Relaxed structures: Fd-3m LaPt2(111) on Pa-3 MgSe2(100)

5 cells of LaPt2(111) on 3 of MgSe2(100), with [1-21] along [011]; the film is strained by −0.9% and −4.7% in the plane and +2.8% along its normal. The learned potential PET-MAD placed the film on the substrate, for up to three pairs of terminations. DFT then relaxed up to 6 Å on each side of the interface, with the rest of the substrate held and the rest of the film rigid, and the same atoms of each slab alone.

The interface (30 La, 36 Mg, 60 Pt and 72 Se atoms), relaxed in r2SCAN+rVV10:
198
Lattice="6.4411 6.4411 0 -12.8822 6.4411 0 0 0 46.08" pbc="T T F"
Se -0.71 0.813 6.696
Se -2.513 4.031 6.692
Se 3.928 4.031 6.692
Se -7.151 7.255 6.696
Se -0.71 7.255 6.696
Se -2.513 10.472 6.692
Mg -0.119 3.251 7.623
Mg -9.545 6.468 7.622
Mg -3.104 6.468 7.622
Mg 3.337 6.468 7.622
Mg -6.56 9.692 7.623
Mg -0.119 9.692 7.623
Se -3.907 2.607 8.013
Se 2.534 2.607 8.013
Se -5.755 5.831 8.016
Se 0.686 5.831 8.016
Se -3.907 9.049 8.013
Se -5.755 12.272 8.016
Se -0.709 2.509 10.047
Se -8.953 5.727 10.048
Se -2.512 5.727 10.048
Se 3.929 5.727 10.048
Se -7.15 8.95 10.047
Se -0.709 8.95 10.047
Mg -3.256 3.2 10.639
Mg 3.185 3.2 10.639
Mg -12.848 6.424 10.643
Mg -6.407 6.424 10.643
Mg 0.034 6.424 10.643
Mg -3.256 9.642 10.639
Se -5.755 3.907 11.367
Se 0.686 3.907 11.367
Se -10.348 7.127 11.367
Se -3.907 7.127 11.367
Se 2.534 7.127 11.367
Se -5.755 10.348 11.367
Se -0.686 0.686 13.216
Se -2.534 3.907 13.216
Se 3.907 3.907 13.216
Se -7.127 7.127 13.216
Se -0.686 7.127 13.216
Se -2.534 10.348 13.216
Mg -6.441 3.221 13.902
Mg 0 3.22 13.902
Mg -9.662 6.441 13.902
Mg -3.221 6.441 13.902
Mg 3.221 6.441 13.902
Mg -6.441 9.662 13.902
Se -3.907 2.534 14.588
Se 2.534 2.534 14.588
Se -5.755 5.755 14.588
Se 0.686 5.755 14.588
Se -3.907 8.975 14.588
Se -5.755 12.196 14.588
Se -0.686 2.534 16.436
Se -8.976 5.755 16.436
Se -2.534 5.755 16.436
Se 3.907 5.755 16.436
Se -7.127 8.976 16.436
Se -0.686 8.976 16.436
Mg 0 0 17.122
Mg -3.22 3.22 17.122
Mg 3.22 3.22 17.122
Mg -6.441 6.441 17.122
Mg 0 6.441 17.122
Mg -3.22 9.662 17.122
Se -5.755 3.907 17.808
Se 0.686 3.907 17.808
Se -10.348 7.127 17.808
Se -3.907 7.127 17.808
Se 2.534 7.127 17.808
Se -5.755 10.348 17.808
Se -2.506 3.943 19.628
Se 3.903 3.946 19.612
Se -7.185 7.122 19.613
Se -0.688 7.165 19.644
Se -0.719 0.723 19.652
Se -2.511 10.366 19.676
Mg -6.464 9.684 20.291
Mg -0.021 3.222 20.398
Mg -9.72 6.418 20.394
Mg -3.177 6.458 20.353
Mg -0.005 9.659 20.401
Mg 3.271 6.463 20.477
Se -5.749 5.764 20.946
Se -3.886 2.594 21.012
Se 2.517 2.553 20.954
Se 0.697 5.78 20.987
Se -3.904 8.985 21.022
Se -5.819 12.245 21.064
Se -6.923 9.161 22.781
Se -2.738 5.883 22.919
Mg -7.073 6.61 22.957
Se -0.225 2.725 23.129
Mg 3.528 3.632 23.066
Se -9.493 5.886 23.079
Se 3.475 6.145 23.112
Se -0.312 9.177 23.115
Mg -2.699 3.302 23.217
Mg -0.269 6.608 23.242
Mg -2.801 9.797 23.267
Mg 5.963 6.598 23.383
Se -6.346 6.092 25.367
Se -9.856 9.152 25.396
La -3.367 6.364 25.726
La -6.759 9.302 25.66
Se -3.096 3.15 25.844
Se -3.511 9.426 25.847
Se -0.004 6.349 25.893
Se -6.111 12.36 25.904
La 0.092 3.255 26.098
La -9.482 6.198 26.085
La 0.25 9.448 26.067
Pt 0.437 1.028 27.942
Pt -1.959 9.884 27.926
Pt -3.504 4.688 27.991
Pt 1.527 5.755 27.976
Pt -7.273 8.504 28.145
La -2.643 1.445 28.357
La 2.818 3.016 28.428
La -6.383 5.729 28.485
La -5.119 10.738 28.553
La -1.221 6.766 28.67
Pt 0.023 2.333 30.187
Pt -1.917 4.183 30.241
Pt -9.018 4.899 30.226
Pt 3.215 5.493 30.191
Pt -10.94 6.801 30.238
Pt -0.608 9.425 30.211
Pt -4.483 3.564 30.322
Pt -3.859 6.162 30.252
Pt 5.784 6.202 30.295
Pt 1.306 7.461 30.257
Pt -3.19 8.75 30.31
Pt 0.644 4.885 30.418
Pt -8.374 7.463 30.408
Pt -5.752 8.127 30.367
Pt -7.683 10.064 30.351
La -2.601 1.633 31.886
La 2.534 2.885 31.918
La -6.472 5.466 31.94
La -1.313 6.761 31.994
La -5.171 10.639 31.977
Pt -0.471 3.689 32.582
Pt 4.611 5.076 32.578
Pt -9.509 6.291 32.592
Pt -4.302 7.554 32.594
Pt 0.769 8.912 32.574
La 0.375 0.73 33.153
La -3.49 4.595 33.153
La 1.663 5.883 33.153
La -7.355 8.46 33.153
La -2.202 9.748 33.153
Pt -1.546 2.663 34.852
Pt 1.027 3.315 34.856
Pt -6.061 3.952 34.861
Pt 3.607 3.951 34.852
Pt -0.908 5.241 34.861
Pt -7.99 5.891 34.856
Pt -5.41 6.527 34.852
Pt 4.245 6.529 34.861
Pt -2.837 7.179 34.856
Pt -9.926 7.817 34.861
Pt -0.258 7.816 34.852
Pt 2.316 8.468 34.856
Pt -4.773 9.105 34.861
Pt -6.702 11.044 34.856
Pt -4.122 11.68 34.852
La 0.374 0.728 36.591
La -3.491 4.593 36.591
La 1.662 5.881 36.591
La -7.356 8.457 36.591
La -2.203 9.745 36.591
Pt -2.629 1.59 37.106
Pt 2.524 2.878 37.106
Pt -6.494 5.455 37.106
Pt -1.341 6.743 37.106
Pt -5.205 10.608 37.106
La -0.509 3.714 38.157
La 4.644 5.002 38.157
La -9.527 6.29 38.157
La -4.374 7.579 38.157
La 0.779 8.867 38.157
Pt 1.41 1.761 39.345
Pt -7.607 4.338 39.345
Pt -2.454 5.626 39.345
Pt 2.699 6.914 39.345
Pt -6.319 9.491 39.345
Pt -1.136 1.123 39.376
Pt -3.095 3.08 39.375
Pt 2.058 4.369 39.375
Pt -5.001 4.988 39.376
Pt 0.152 6.276 39.376
Pt -6.96 6.945 39.375
Pt -1.807 8.233 39.375
Pt -8.866 8.852 39.376
Pt -3.713 10.141 39.376
Pt -5.672 12.098 39.375

The strained slab of Fd-3m LaPt2(111) alone (30 La and 60 Pt atoms), relaxed in r2SCAN+rVV10:
90
Lattice="6.4411 6.4411 0 -12.8822 6.4411 0 0 0 26.88" pbc="T T F"
La -0.432 3.803 7.899
La 4.705 5.108 7.88
La -9.452 6.382 7.897
La -4.305 7.685 7.897
La 0.868 8.959 7.893
Pt 0.364 0.764 8.504
Pt -3.49 4.613 8.506
Pt 1.68 5.923 8.501
Pt -7.356 8.496 8.502
Pt -2.223 9.78 8.503
La -2.61 1.627 9.198
La 2.546 2.918 9.184
La -6.479 5.49 9.18
La -1.328 6.783 9.176
La -5.207 10.654 9.183
Pt -0.039 2.275 10.825
Pt -1.959 4.211 10.815
Pt 0.615 4.843 10.824
Pt -9.058 4.85 10.821
Pt 3.193 5.497 10.819
Pt -3.907 6.141 10.81
Pt 5.771 6.131 10.846
Pt -10.974 6.787 10.803
Pt -8.399 7.418 10.837
Pt 1.244 7.427 10.822
Pt -5.822 8.074 10.806
Pt -3.246 8.708 10.847
Pt -0.668 9.362 10.797
Pt -7.771 10.004 10.825
Pt -4.535 3.555 10.851
La -2.614 1.625 12.565
La 2.538 2.91 12.559
La -6.479 5.487 12.555
La -1.328 6.777 12.553
La -5.188 10.64 12.558
Pt -0.474 3.77 13.139
Pt 4.676 5.053 13.143
Pt -9.495 6.344 13.139
Pt -4.345 7.627 13.14
Pt 0.805 8.917 13.14
La 0.371 0.749 13.728
La -3.494 4.613 13.728
La 1.659 5.902 13.728
La -7.358 8.478 13.728
La -2.205 9.766 13.728
Pt -1.55 2.681 15.427
Pt 1.024 3.333 15.431
Pt -6.065 3.971 15.436
Pt 3.603 3.97 15.427
Pt -0.912 5.259 15.436
Pt -7.994 5.91 15.431
Pt -5.414 6.546 15.427
Pt 4.241 6.547 15.436
Pt -2.841 7.198 15.431
Pt -9.929 7.835 15.436
Pt -0.261 7.834 15.427
Pt 2.312 8.486 15.431
Pt -4.776 9.124 15.436
Pt -6.705 11.063 15.431
Pt -4.126 11.699 15.427
La 0.37 0.746 17.166
La -3.495 4.611 17.166
La 1.658 5.899 17.166
La -7.359 8.476 17.166
La -2.207 9.764 17.166
Pt -2.633 1.609 17.681
Pt 2.52 2.897 17.681
Pt -6.497 5.473 17.681
Pt -1.345 6.762 17.681
Pt -5.209 10.626 17.681
La -0.513 3.732 18.732
La 4.64 5.021 18.732
La -9.53 6.309 18.732
La -4.377 7.597 18.732
La 0.775 8.885 18.732
Pt 1.407 1.78 19.92
Pt -3.099 3.099 19.95
Pt -7.611 4.356 19.92
Pt 2.054 4.387 19.95
Pt -2.458 5.645 19.92
Pt 2.695 6.933 19.92
Pt -6.963 6.964 19.95
Pt -1.811 8.252 19.95
Pt -6.322 9.509 19.92
Pt -5.675 12.117 19.95
Pt -1.14 1.142 19.951
Pt -5.004 5.006 19.951
Pt 0.148 6.295 19.951
Pt -8.869 8.871 19.951
Pt -3.716 10.159 19.951

The interface (30 La, 36 Mg, 60 Pt and 72 Se atoms), relaxed in r2SCAN+rVV10:
198
Lattice="6.4411 6.4411 0 -12.8822 6.4411 0 0 0 46.08" pbc="T T F"
Se -0.71 0.813 6.584
Se -2.513 4.031 6.58
Se 3.928 4.031 6.58
Se -7.151 7.255 6.584
Se -0.71 7.255 6.584
Se -2.513 10.472 6.58
Mg -0.119 3.251 7.511
Mg -9.545 6.468 7.511
Mg -3.104 6.468 7.511
Mg 3.337 6.468 7.511
Mg -6.56 9.692 7.511
Mg -0.119 9.692 7.511
Se -3.907 2.607 7.902
Se 2.534 2.607 7.902
Se -5.755 5.831 7.904
Se 0.686 5.831 7.904
Se -3.907 9.049 7.902
Se -5.755 12.272 7.904
Se -0.709 2.509 9.935
Se -8.953 5.727 9.936
Se -2.512 5.727 9.936
Se 3.929 5.727 9.936
Se -7.15 8.95 9.935
Se -0.709 8.95 9.935
Mg -3.256 3.2 10.527
Mg 3.185 3.2 10.527
Mg -12.848 6.424 10.531
Mg -6.407 6.424 10.531
Mg 0.034 6.424 10.531
Mg -3.256 9.642 10.527
Se -5.755 3.907 11.255
Se 0.686 3.907 11.255
Se -10.348 7.127 11.255
Se -3.907 7.127 11.255
Se 2.534 7.127 11.255
Se -5.755 10.348 11.255
Se -0.686 0.686 13.104
Se -2.534 3.907 13.104
Se 3.907 3.907 13.104
Se -7.127 7.127 13.104
Se -0.686 7.127 13.104
Se -2.534 10.348 13.104
Mg -6.441 3.221 13.79
Mg 0 3.22 13.79
Mg -9.662 6.441 13.79
Mg -3.221 6.441 13.79
Mg 3.221 6.441 13.79
Mg -6.441 9.662 13.79
Se -3.907 2.534 14.476
Se 2.534 2.534 14.476
Se -5.755 5.755 14.476
Se 0.686 5.755 14.476
Se -3.907 8.975 14.476
Se -5.755 12.196 14.476
Se -0.686 2.534 16.324
Se -8.976 5.755 16.324
Se -2.534 5.755 16.324
Se 3.907 5.755 16.324
Se -7.127 8.976 16.324
Se -0.686 8.976 16.324
Mg 0 0 17.01
Mg -3.22 3.22 17.01
Mg 3.22 3.22 17.01
Mg -6.441 6.441 17.01
Mg 0 6.441 17.01
Mg -3.22 9.662 17.01
Se -5.755 3.907 17.696
Se 0.686 3.907 17.696
Se -10.348 7.127 17.696
Se -3.907 7.127 17.696
Se 2.534 7.127 17.696
Se -5.755 10.348 17.696
Se -0.7 0.726 19.54
Se -2.479 3.942 19.518
Se 3.932 3.935 19.531
Se -0.733 7.14 19.49
Se -7.159 7.171 19.521
Se -2.51 10.38 19.505
Mg 0.007 9.645 20.205
Mg 0.019 3.22 20.284
Mg -3.213 6.428 20.264
Mg -9.668 6.457 20.269
Mg -6.455 9.705 20.282
Mg 3.265 6.447 20.361
Se -5.766 5.773 20.845
Se 0.676 5.775 20.828
Se -3.902 8.986 20.834
Se -3.878 2.588 20.87
Se -10.306 9.014 20.93
Se -5.783 12.261 20.949
Se -0.255 9.07 22.776
Se -9.301 5.915 22.857
Se -2.982 5.947 22.937
Se -6.721 9.223 22.937
Se -0.288 2.8 22.982
Se 3.411 6.083 22.96
Mg -0.474 6.497 23.016
Mg -6.856 6.658 23.012
Mg -2.69 9.802 22.952
Mg -2.784 3.377 23.104
Mg 5.839 6.669 23.128
Mg -9.203 10.032 23.102
Se -3.233 9.264 25.424
Se -6.297 5.924 25.45
Se -0.061 6.088 25.537
Se -9.641 9.07 25.492
Se -6.074 12.557 25.496
Se -3.178 2.987 25.68
La 0.202 9.177 25.672
La -9.463 5.985 25.824
La 0.168 2.962 25.944
La -6.454 9.489 25.903
La -3.158 6.166 25.951
Pt 0.07 0.08 28.072
Pt -3.785 3.903 28.131
Pt -0.564 7.101 28.097
Pt -2.522 9.095 28.081
Pt -9.516 9.655 28.061
Pt -1.819 1.988 28.207
Pt 1.391 5.072 28.214
Pt -5.691 5.845 28.158
Pt -7.618 7.733 28.242
Pt -1.217 4.554 28.308
Pt 3.924 5.823 28.308
Pt -5.07 8.417 28.274
Pt -4.478 11 28.253
Pt -6.406 3.273 28.404
Pt -10.213 7.105 28.371
La 2.046 7.757 29.491
La -7.001 10.427 29.645
La 0.824 2.662 29.711
La -8.238 5.205 29.678
La -3.06 6.568 29.674
Pt -5.109 4.45 30.474
Pt -0.044 5.728 30.495
Pt 5.206 6.983 30.455
Pt -9.064 8.359 30.505
Pt -3.852 9.541 30.498
La -2.198 3.509 31.034
La 2.965 4.89 31.035
La -6.055 7.423 31.048
La -11.19 6.101 31.074
La -0.856 8.68 31.052
Pt -0.217 1.632 32.756
Pt -4.734 2.924 32.76
Pt 0.419 4.212 32.76
Pt -6.66 4.859 32.765
Pt -4.082 5.497 32.756
Pt -1.507 6.147 32.765
Pt -8.599 6.788 32.76
Pt 1.071 6.785 32.756
Pt 3.646 7.436 32.765
Pt -3.446 8.076 32.76
Pt -10.524 8.724 32.765
Pt -7.947 9.361 32.756
Pt -5.372 10.012 32.765
Pt -2.794 10.65 32.756
Pt -7.31 11.941 32.76
La -2.155 3.573 34.456
La 2.998 4.862 34.456
La -11.172 6.15 34.456
La -6.019 7.438 34.456
La -0.866 8.726 34.456
Pt 0.856 2.716 35.045
Pt -8.161 5.293 35.045
Pt -3.008 6.581 35.045
Pt 2.144 7.869 35.045
Pt -6.873 10.445 35.045
La -5.141 4.456 35.728
La 0.012 5.744 35.728
La 5.165 7.033 35.728
La -9.005 8.321 35.728
La -3.852 9.609 35.728
Pt -3.189 2.525 37.314
Pt -0.618 3.182 37.331
Pt 1.964 3.813 37.314
Pt -2.562 5.104 37.337
Pt -9.635 5.758 37.331
Pt -7.053 6.39 37.314
Pt 2.591 6.392 37.337
Pt -4.482 7.046 37.331
Pt -11.58 7.681 37.337
Pt -1.9 7.678 37.314
Pt 0.671 8.335 37.331
Pt -6.427 8.969 37.337
Pt -1.274 10.257 37.337
Pt -8.347 10.911 37.331
Pt -5.765 11.543 37.314
La -5.114 4.482 39.341
La 0.038 5.77 39.341
La 5.191 7.058 39.341
La -8.979 8.347 39.341
La -3.826 9.635 39.341
Pt -2.101 3.618 39.58
Pt 3.052 4.907 39.58
Pt -11.119 6.195 39.58
Pt -5.966 7.483 39.58
Pt -0.813 8.771 39.58

The strained slab of Fd-3m LaPt2(111) alone (30 La and 60 Pt atoms), relaxed in r2SCAN+rVV10:
90
Lattice="6.4411 6.4411 0 -12.8822 6.4411 0 0 0 26.88" pbc="T T F"
La 0.891 2.766 6.942
La -8.12 5.337 6.941
La -2.97 6.63 6.941
La 2.178 7.923 6.942
La -6.835 10.493 6.942
Pt 0.292 0.319 8.51
Pt -1.84 2.071 8.502
Pt -6.097 3.276 8.514
Pt 3.313 3.359 8.503
Pt -3.573 4.184 8.509
Pt -0.944 4.564 8.513
Pt 1.581 5.472 8.509
Pt -5.703 5.936 8.502
Pt 4.21 5.851 8.512
Pt -9.961 7.139 8.511
Pt -0.551 7.224 8.501
Pt -7.437 8.047 8.509
Pt -4.808 8.428 8.513
Pt -2.285 9.336 8.509
Pt -4.416 11.089 8.502
La 0.892 2.762 10.261
La -8.125 5.339 10.26
La -2.973 6.627 10.26
La 2.18 7.915 10.261
La -6.837 10.492 10.261
Pt -5.118 4.487 10.828
Pt 0.034 5.774 10.828
Pt 5.187 7.063 10.828
Pt -8.983 8.351 10.828
Pt -3.83 9.639 10.828
La -2.095 3.639 11.419
La 3.058 4.927 11.418
La -11.112 6.215 11.418
La -5.96 7.503 11.419
La -0.807 8.791 11.419
Pt -0.156 1.703 13.129
Pt -4.672 2.994 13.134
Pt 0.48 4.282 13.134
Pt -6.598 4.929 13.139
Pt -4.02 5.567 13.129
Pt -1.445 6.218 13.139
Pt -8.537 6.859 13.134
Pt 1.132 6.855 13.129
Pt 3.708 7.506 13.139
Pt -3.384 8.147 13.134
Pt -10.463 8.794 13.139
Pt -7.885 9.432 13.129
Pt -5.31 10.082 13.139
Pt -2.732 10.72 13.129
Pt -7.249 12.011 13.134
La -2.093 3.644 14.829
La 3.06 4.932 14.829
La -11.111 6.22 14.829
La -5.958 7.508 14.829
La -0.805 8.797 14.829
Pt 0.918 2.787 15.418
Pt -8.1 5.363 15.418
Pt -2.947 6.651 15.418
Pt 2.206 7.939 15.418
Pt -6.811 10.516 15.418
La -1.214 0.662 16.101
La -5.079 4.527 16.101
La 0.074 5.815 16.101
La -8.944 8.391 16.101
La -3.791 9.679 16.101
Pt -3.127 2.595 17.688
Pt -0.556 3.252 17.705
Pt -7.654 3.886 17.71
Pt 2.026 3.884 17.688
Pt -2.501 5.175 17.71
Pt -9.574 5.829 17.705
Pt -6.992 6.46 17.688
Pt 2.652 6.463 17.71
Pt -4.421 7.117 17.705
Pt -1.839 7.748 17.688
Pt -11.518 7.751 17.71
Pt 0.732 8.405 17.705
Pt -6.365 9.039 17.71
Pt -8.285 10.981 17.705
Pt -5.704 11.613 17.688
La -1.188 0.688 19.715
La -5.053 4.552 19.715
La 0.1 5.84 19.715
La -8.918 8.417 19.715
La -3.765 9.705 19.715
Pt -2.04 3.689 19.953
Pt 3.113 4.977 19.953
Pt -11.057 6.265 19.953
Pt -5.904 7.553 19.953
Pt -0.751 8.841 19.953

The interface (30 La, 36 Mg, 60 Pt and 72 Se atoms), relaxed in r2SCAN+rVV10:
198
Lattice="6.4411 6.4411 0 -12.8822 6.4411 0 0 0 46.08" pbc="T T F"
Se -0.71 0.813 6.548
Se -2.513 4.031 6.544
Se 3.928 4.031 6.544
Se -7.151 7.255 6.548
Se -0.71 7.255 6.548
Se -2.513 10.472 6.544
Mg -0.119 3.251 7.475
Mg -9.545 6.468 7.474
Mg -3.104 6.468 7.474
Mg 3.337 6.468 7.474
Mg -6.56 9.692 7.475
Mg -0.119 9.692 7.475
Se -3.907 2.607 7.865
Se 2.534 2.607 7.865
Se -5.755 5.831 7.868
Se 0.686 5.831 7.868
Se -3.907 9.049 7.865
Se -5.755 12.272 7.868
Se -0.709 2.509 9.899
Se -8.953 5.727 9.9
Se -2.512 5.727 9.9
Se 3.929 5.727 9.9
Se -7.15 8.95 9.899
Se -0.709 8.95 9.899
Mg -3.256 3.2 10.491
Mg 3.185 3.2 10.491
Mg -12.848 6.424 10.494
Mg -6.407 6.424 10.494
Mg 0.034 6.424 10.494
Mg -3.256 9.642 10.491
Se -5.755 3.907 11.219
Se 0.686 3.907 11.219
Se -10.348 7.127 11.219
Se -3.907 7.127 11.219
Se 2.534 7.127 11.219
Se -5.755 10.348 11.219
Se -0.686 0.686 13.068
Se -2.534 3.907 13.068
Se 3.907 3.907 13.068
Se -7.127 7.127 13.068
Se -0.686 7.127 13.068
Se -2.534 10.348 13.068
Mg -6.441 3.221 13.754
Mg 0 3.22 13.754
Mg -9.662 6.441 13.754
Mg -3.221 6.441 13.754
Mg 3.221 6.441 13.754
Mg -6.441 9.662 13.754
Se -3.907 2.534 14.44
Se 2.534 2.534 14.44
Se -5.755 5.755 14.44
Se 0.686 5.755 14.44
Se -3.907 8.975 14.44
Se -5.755 12.196 14.44
Se -0.686 2.534 16.288
Se -8.976 5.755 16.288
Se -2.534 5.755 16.288
Se 3.907 5.755 16.288
Se -7.127 8.976 16.288
Se -0.686 8.976 16.288
Mg 0 0 16.974
Mg -3.22 3.22 16.974
Mg 3.22 3.22 16.974
Mg -6.441 6.441 16.974
Mg 0 6.441 16.974
Mg -3.22 9.662 16.974
Se -5.755 3.907 17.66
Se 0.686 3.907 17.66
Se -10.348 7.127 17.66
Se -3.907 7.127 17.66
Se 2.534 7.127 17.66
Se -5.755 10.348 17.66
Se -0.742 0.695 19.479
Se -2.525 3.892 19.496
Se 3.906 3.919 19.509
Se -7.239 7.142 19.459
Se -0.696 7.182 19.509
Se -2.521 10.396 19.499
Mg 3.181 6.433 20.147
Mg -6.403 3.266 20.179
Mg -9.717 6.431 20.228
Mg -6.485 9.602 20.228
Mg -0.091 3.26 20.313
Mg -3.134 6.396 20.277
Se -3.934 2.495 20.787
Se 2.455 2.544 20.808
Se -5.715 5.853 20.824
Se -3.908 8.95 20.782
Se -5.814 12.161 20.808
Se 0.67 5.864 20.927
Se -0.453 2.669 22.848
Se -3.048 5.862 22.797
Se -9.49 5.91 22.942
Mg -7.03 6.575 22.901
Se -6.879 9.115 22.945
Se -0.265 9.43 22.934
Mg -2.829 9.803 22.932
Se 3.519 5.896 23.032
Mg 5.999 6.636 22.971
Mg 1.398 7.416 23.015
Mg -9.342 9.752 22.991
Mg -4.707 4.421 23.84
Se -0.25 6.063 24.539
Se -3.39 8.294 24.902
Se 2.309 2.846 25.17
Se -6.146 11.99 25.175
Se -3.836 2.451 25.344
Se -6.547 5.902 25.409
La -0.846 3.297 25.558
La -9.663 6.196 25.94
La -6.163 8.986 25.884
La -0.565 8.764 25.973
La 3.219 5.835 26.121
Pt -4.967 4.382 26.678
Pt -0.62 0.655 26.771
Pt 0.411 5.972 26.814
Pt -8.852 8.954 26.813
Pt -3.368 9.866 26.755
Pt -2.347 1.296 28.751
Pt -6.239 5.192 28.835
Pt -8.153 7.157 28.775
Pt 0.206 2.005 28.938
Pt -4.269 3.213 28.881
Pt -8.811 4.611 28.901
Pt -3.647 5.821 28.88
Pt -1.051 6.531 28.942
Pt 1.548 7.098 28.942
Pt -7.474 9.707 28.945
Pt -4.915 10.354 28.91
Pt 0.895 4.553 28.98
Pt -2.944 8.436 28.957
Pt -10.077 9.088 29.1
Pt -6.86 12.282 29.062
La -1.737 3.899 30.168
La -5.568 7.734 30.18
La -10.694 6.48 30.286
La -0.373 9.117 30.275
La 3.459 5.238 30.369
Pt 1.274 3.058 31.227
Pt -7.691 5.669 31.16
Pt -2.556 6.933 31.174
Pt 2.648 8.215 31.177
Pt -6.39 10.746 31.211
La -0.812 0.937 31.74
La -4.67 4.796 31.692
La 0.431 6.078 31.743
La -3.398 9.924 31.742
La -8.54 8.641 31.752
Pt -2.744 2.858 33.459
Pt -0.169 3.508 33.469
Pt -7.261 4.149 33.464
Pt 2.409 4.146 33.459
Pt -2.108 5.437 33.464
Pt -9.187 6.085 33.469
Pt -6.609 6.722 33.459
Pt 3.045 6.725 33.464
Pt -4.034 7.373 33.469
Pt -11.125 8.014 33.464
Pt -1.456 8.011 33.459
Pt 1.119 8.661 33.469
Pt -5.973 9.302 33.464
Pt -7.898 11.238 33.469
Pt -5.321 11.875 33.459
La -0.818 0.934 35.163
La -4.683 4.799 35.163
La 0.47 6.087 35.163
La -8.547 8.663 35.163
La -3.394 9.951 35.163
Pt -1.667 3.948 35.758
Pt 3.486 5.236 35.758
Pt -10.684 6.524 35.758
Pt -5.531 7.813 35.758
Pt -0.378 9.101 35.758
La 1.351 3.106 36.334
La -7.666 5.683 36.334
La -2.513 6.971 36.334
La 2.64 8.259 36.334
La -6.378 10.836 36.334
Pt -1.204 2.454 38.096
Pt -5.718 3.757 38.107
Pt -3.151 4.388 38.1
Pt -0.565 5.045 38.107
Pt 2.001 5.676 38.1
Pt -5.068 6.318 38.096
Pt 4.588 6.333 38.107
Pt -12.169 6.964 38.1
Pt -9.583 7.621 38.107
Pt 0.084 7.607 38.096
Pt -7.016 8.253 38.1
Pt -4.43 8.91 38.107
Pt -1.863 9.541 38.1
Pt -8.933 10.183 38.096
Pt -3.78 11.471 38.096
La 1.34 3.092 39.655
La -7.678 5.668 39.655
La -2.525 6.956 39.655
La 2.628 8.245 39.655
La -6.389 10.821 39.655

The strained slab of Fd-3m LaPt2(111) alone (30 La and 60 Pt atoms), relaxed in r2SCAN+rVV10:
90
Lattice="6.4411 6.4411 0 -12.8822 6.4411 0 0 0 26.88" pbc="T T F"
Pt -0.915 0.888 6.945
Pt -4.78 4.752 6.945
Pt 0.373 6.041 6.945
Pt -8.644 8.617 6.945
Pt -3.491 9.905 6.945
La -1.776 3.918 7.206
La 3.377 5.206 7.206
La -10.793 6.495 7.206
La -5.64 7.783 7.206
La -0.488 9.071 7.206
Pt -2.407 1.349 9.187
Pt 0.164 1.982 9.211
Pt -4.348 3.279 9.192
Pt -8.854 4.558 9.211
Pt 0.805 4.567 9.192
Pt -6.271 5.214 9.187
Pt -3.701 5.846 9.211
Pt -1.119 6.502 9.187
Pt -8.213 7.143 9.192
Pt 1.452 7.135 9.211
Pt -3.06 8.432 9.192
Pt -10.136 9.078 9.187
Pt -7.565 9.711 9.211
Pt -4.983 10.367 9.187
Pt -6.925 12.296 9.192
La -1.755 3.929 10.779
La 3.398 5.218 10.779
La -10.772 6.506 10.779
La -5.619 7.794 10.779
La -0.466 9.082 10.779
Pt 1.263 3.083 11.459
Pt -7.755 5.66 11.459
Pt -2.602 6.948 11.459
Pt 2.551 8.236 11.459
Pt -6.466 10.812 11.459
La -0.875 0.944 12.051
La -4.74 4.809 12.051
La 0.413 6.097 12.051
La -8.604 8.673 12.051
La -3.452 9.961 12.051
Pt -2.802 2.877 13.751
Pt -0.227 3.527 13.761
Pt -7.318 4.168 13.756
Pt 2.351 4.165 13.751
Pt -2.165 5.456 13.756
Pt -9.244 6.104 13.761
Pt -6.666 6.741 13.751
Pt 2.987 6.744 13.756
Pt -4.091 7.392 13.761
Pt -11.183 8.033 13.756
Pt -1.514 8.03 13.751
Pt 1.062 8.68 13.761
Pt -6.03 9.321 13.756
Pt -7.956 11.256 13.761
Pt -5.378 11.894 13.751
La -0.875 0.953 15.455
La -4.74 4.818 15.455
La 0.413 6.106 15.455
La -8.605 8.682 15.455
La -3.452 9.97 15.455
Pt -1.724 3.967 16.05
Pt 3.429 5.255 16.05
Pt -10.742 6.543 16.05
Pt -5.589 7.832 16.05
Pt -0.436 9.12 16.05
La 1.294 3.125 16.626
La -7.724 5.702 16.626
La -2.571 6.99 16.626
La 2.582 8.278 16.626
La -6.435 10.854 16.626
Pt -1.261 2.473 18.387
Pt -5.776 3.776 18.398
Pt -3.209 4.407 18.392
Pt -0.623 5.064 18.398
Pt 1.944 5.695 18.392
Pt -5.126 6.337 18.387
Pt 4.53 6.352 18.398
Pt -12.227 6.983 18.392
Pt -9.64 7.64 18.398
Pt 0.027 7.626 18.387
Pt -7.074 8.271 18.392
Pt -4.487 8.928 18.398
Pt -1.921 9.56 18.392
Pt -8.991 10.202 18.387
Pt -3.838 11.49 18.387
La 1.282 3.111 19.946
La -7.735 5.687 19.946
La -2.582 6.975 19.946
La 2.571 8.263 19.946
La -6.447 10.84 19.946
